Relaxed structures: Si0.25Ge0.75/Ge0.90625Sn0.09375 on Ge(001)

Each layer is strained to the substrate's lattice, and an alloy is one quasirandom cell.

A superlattice of the two layers (Ge83Si10Sn3), relaxed in r2SCAN:
96
Lattice="7.9903 0 0 0 7.9903 0 0 0 34.0585" pbc="T T T"
Ge 4.011 0.003 0.658
Ge 4.011 3.996 0.66
Ge 7.974 4 0.675
Ge 7.975 7.989 0.688
Ge 2.007 0.008 2.071
Ge 1.999 3.991 2.062
Ge 5.991 4.02 2.103
Ge 5.983 7.971 2.121
Ge 2.02 2.005 3.503
Ge 5.97 2.012 3.516
Ge 1.998 5.99 3.465
Si 5.992 5.984 3.487
Ge 0 2.003 4.921
Si 3.995 2.031 4.888
Ge 4.016 5.961 4.856
Ge 7.969 5.987 4.874
Ge 4.003 0.02 6.221
Si 3.975 3.978 6.243
Si 7.984 7.975 6.249
Si 0.019 4.01 6.271
Si 2.003 4 7.583
Ge 5.985 4.023 7.61
Ge 1.977 7.983 7.605
Ge 6.014 7.96 7.634
Ge 1.992 2.029 8.981
Ge 5.999 2.002 9.006
Ge 2.025 5.959 8.996
Si 5.968 5.985 9.02
Ge 0.002 2.008 10.414
Ge 3.994 2.001 10.399
Si 4.017 5.987 10.367
Ge 7.969 5.979 10.38
Ge 4.004 4.032 11.777
Ge 7.984 4.001 11.825
Ge 0 7.981 11.802
Ge 3.997 7.95 11.769
Ge 2.012 4.003 13.207
Ge 5.98 4.023 13.227
Ge 2.008 7.979 13.203
Ge 5.984 7.959 13.216
Ge 2.034 1.996 14.623
Ge 5.958 1.996 14.614
Ge 1.999 5.991 14.625
Si 5.992 5.991 14.606
Si 4.005 1.997 16.015
Ge 7.982 1.999 16.004
Ge 4.033 5.989 15.999
Ge 7.954 5.987 16.003
Ge 4.018 0.023 17.389
Ge 7.968 0 17.416
Ge 4.008 3.968 17.403
Ge 7.979 3.99 17.433
Ge 2.007 0.004 18.775
Ge 2.008 3.987 18.823
Ge 5.984 0.002 18.86
Ge 5.984 3.987 18.862
Ge 2.011 1.968 20.223
Ge 2.005 6.018 20.195
Ge 5.982 1.994 20.288
Ge 5.985 5.991 20.287
Ge 0.027 1.973 21.648
Ge 3.969 1.975 21.701
Ge 0.046 6.01 21.653
Ge 3.947 6.01 21.669
Ge 0.107 3.982 23.019
Ge 0.025 0.006 23.107
Ge 3.88 4.008 23.066
Ge 3.973 7.97 23.151
Sn 6.009 4.057 24.507
Ge 6.015 7.941 24.515
Ge 1.978 0.016 24.599
Ge 1.971 3.972 24.585
Ge 1.915 5.988 25.978
Ge 1.99 1.995 26.082
Ge 6.092 6.087 26.058
Sn 5.982 1.919 26.17
Ge 0.032 6.016 27.532
Sn 3.98 6.009 27.534
Ge 0.105 1.985 27.631
Ge 3.874 1.981 27.648
Ge 0.024 4.018 28.993
Ge 0.051 7.975 29.029
Ge 3.946 0.06 29.116
Ge 3.972 3.935 29.083
Ge 6.013 0.018 30.434
Ge 6.015 3.98 30.435
Ge 1.976 4.007 30.489
Ge 1.977 7.985 30.533
Ge 5.997 5.995 31.85
Ge 1.972 2.009 31.919
Ge 6.021 1.998 31.876
Ge 1.993 5.987 31.925
Ge 4.011 2.003 33.291
Ge 7.975 1.999 33.338
Ge 4.013 5.992 33.299
Ge 7.972 5.995 33.314
